Relaxed surfaces of Ta (Pnma)

Miller indices refer to the conventional cell with roughly a = 16.3 Å, b = 4.7 Å, c = 2.9 Å. A slab's termination, or an adsorbate's site, needn't be the most stable one. Unless it was free, the lattice is the bulk crystal's, which may come from another functional.

A (331) slab (Ta96), relaxed in r2SCAN:
96
Lattice="9.7787 0 0 -2.2279 16.7667 0 0 0 25.3268" pbc="T T F"
Ta 6.481 13.267 7.789
Ta 5.067 10.173 7.882
Ta 7.117 15.875 8.043
Ta 4.882 0.423 8.141
Ta 3.449 7.381 8.058
Ta 1.774 14.476 8.105
Ta 0.392 1.798 8.216
Ta 5.892 3.077 8.294
Ta 1.463 4.436 8.4
Ta -0.213 11.342 8.369
Ta 7.811 8.649 8.607
Ta 6.234 5.843 8.746
Ta 2.548 9.825 8.944
Ta 4.081 12.619 8.883
Ta 0.89 7.015 9.128
Ta -0.835 13.9 9.141
Ta 4.579 15.33 9.163
Ta 0.12 16.672 9.252
Ta 7.676 1.256 9.373
Ta 8.607 4.009 9.368
Ta 3.205 2.605 9.451
Ta 7.022 11.13 9.495
Ta 5.305 8.296 9.776
Ta 3.668 5.417 9.854
Ta 1.58 12.363 10.134
Ta 0.032 9.495 10.278
Ta 8.118 6.65 10.462
Ta 6.467 13.687 10.536
Ta 2.094 15.128 10.575
Ta 7.426 16.41 10.639
Ta 5.159 1.037 10.717
Ta 0.679 2.334 10.799
Ta 6.119 3.78 10.827
Ta 4.514 10.731 10.872
Ta 2.8 7.913 11.043
Ta 1.189 5.068 11.169
Ta -0.911 11.98 11.453
Ta 7.299 9.186 11.587
Ta 5.568 6.388 11.815
Ta 3.95 13.309 11.848
Ta -0.423 14.734 11.907
Ta 4.907 16.079 11.973
Ta 2.658 0.69 12.059
Ta 7.959 2.013 12.116
Ta 3.609 3.491 12.185
Ta 1.986 10.37 12.164
Ta 0.271 7.561 12.344
Ta 8.456 4.728 12.482
Ta 6.356 11.704 12.845
Ta 4.763 8.871 12.983
Ta 1.425 12.941 13.141
Ta 3.048 6.062 13.163
Ta 6.853 14.419 13.211
Ta 2.376 15.743 13.267
Ta 0.127 0.353 13.353
Ta 5.457 1.699 13.42
Ta 1.084 3.123 13.479
Ta -0.534 10.044 13.512
Ta 7.514 7.246 13.74
Ta 5.945 4.452 13.874
Ta 3.845 11.364 14.158
Ta 2.234 8.519 14.283
Ta 0.519 5.701 14.454
Ta -1.085 12.652 14.499
Ta 4.355 14.098 14.528
Ta -0.125 15.395 14.61
Ta 7.386 0.022 14.688
Ta 2.94 1.305 14.752
Ta 8.346 2.746 14.79
Ta 6.695 9.782 14.865
Ta 5.002 6.937 15.049
Ta 3.454 4.069 15.193
Ta 1.366 11.015 15.473
Ta -0.271 8.137 15.551
Ta 7.791 5.302 15.831
Ta 1.829 13.827 15.876
Ta 6.206 12.423 15.959
Ta 7.137 15.177 15.954
Ta 2.686 16.527 16.075
Ta 0.455 1.102 16.164
Ta 5.869 2.532 16.186
Ta 4.144 9.417 16.199
Ta 0.953 3.813 16.443
Ta 2.486 6.607 16.382
Ta -1.2 10.59 16.58
Ta 7.001 7.783 16.72
Ta 3.571 11.996 16.927
Ta 5.247 5.09 16.958
Ta -0.858 13.355 17.033
Ta 4.642 14.634 17.11
Ta 3.26 1.956 17.222
Ta 0.152 16.009 17.186
Ta 7.696 0.557 17.284
Ta 1.585 9.051 17.269
Ta -0.033 6.259 17.444
Ta 8.332 3.165 17.537

A (100) slab (Ta12), relaxed in r2SCAN with the first 4 atoms held:
12
Lattice="2.8643 0 0 0 4.6675 0 0 0 29.748" pbc="T T F"
Ta 2.318 1.167 12.831
Ta 0.886 3.501 14.169
Ta 0.033 1.167 15.579
Ta 1.923 3.501 16.886
Ta 1.28 1.167 7.601
Ta 2.416 3.501 8.741
Ta 0.44 1.167 10.116
Ta 1.429 3.501 11.43
Ta 0.954 1.167 18.231
Ta 2.839 3.501 19.568
Ta 1.966 1.167 20.966
Ta 0.763 3.501 22.094
